Relaxed structures from a DFT study of a free-standing (110) film of 8 cation layers cut from monoclinic (P21/c) HfO2; at +1.5% biaxial strain, bare

They can include metastable forms, forms that only their symmetry keeps from distorting, and reference structures, such as a clean host or a free molecule. Many lattices were held, and may come from another functional. Learned potentials proposed many of the starting structures, and made any amorphous part.

A bulk crystal (HfO2), relaxed in r2SCAN+rVV10 with the lattice of the film's plane held:
{"group": "P-1", "cell": {"a": 5.125, "b": 5.179, "c": 5.328, "alpha": 90.24, "beta": 99.62, "gamma": 91.34}, "sites": [["Hf", "2i", 0.2743, 0.4582, 0.7069], ["Hf", "2i", 0.278, 0.0422, 0.2087], ["O", "2i", 0.0675, 0.3295, 0.3469], ["O", "2i", 0.0687, 0.1705, 0.8494], ["O", "2i", 0.4463, 0.7428, 0.9785], ["O", "2i", 0.4507, 0.7571, 0.4768]]}

A film (16 Hf and 32 O atoms), relaxed in r2SCAN+rVV10:
48
Lattice="5.3277 0 0 -0.8347 7.3236 0 0 0 26.8" pbc="T T F"
O 3.238 2.271 7.009
O 0.41 2.18 7.081
O 2.075 6.623 7.138
Hf 4.575 3.878 7.393
O -0.658 5.967 7.362
Hf 4.448 0.53 7.515
O 0.917 4.201 8.472
Hf 1.889 2.364 8.594
Hf 1.019 6.251 8.742
O 3.535 3.753 9.004
O 0.604 0.62 9.069
O 3.275 0.729 9.197
O 2.222 5.816 10.484
O -0.463 5.741 10.586
O 1.885 2.803 10.66
Hf 4.524 0.196 10.831
Hf 3.586 4.074 11.025
O 4.536 2.251 11.209
O 0.912 0.473 12.005
Hf 0.983 5.967 12.228
Hf 0.921 2.503 12.407
O 2.721 7.199 12.556
O 2.344 4.241 12.728
O -0.298 4.279 12.674
O 2.208 2.033 14.073
O 4.85 1.997 14.126
O 0.999 6.399 14.244
Hf 3.632 3.772 14.393
Hf 3.57 0.308 14.572
O 3.642 5.802 14.795
O 0.017 4.024 15.592
Hf 0.967 2.201 15.776
Hf 0.03 6.078 15.969
O 2.668 3.472 16.14
O 5.017 0.534 16.214
O 2.332 0.459 16.316
O 1.279 5.545 17.604
O 3.95 5.655 17.731
O 1.02 2.519 17.797
Hf 3.534 0.023 18.058
Hf 2.664 3.911 18.206
O 3.639 2.074 18.326
Hf 0.105 5.745 19.285
O 5.21 0.306 19.439
Hf -0.021 2.395 19.407
O 4.143 4.094 19.719
O 1.642 6.977 19.662
O 1.315 4.004 19.791
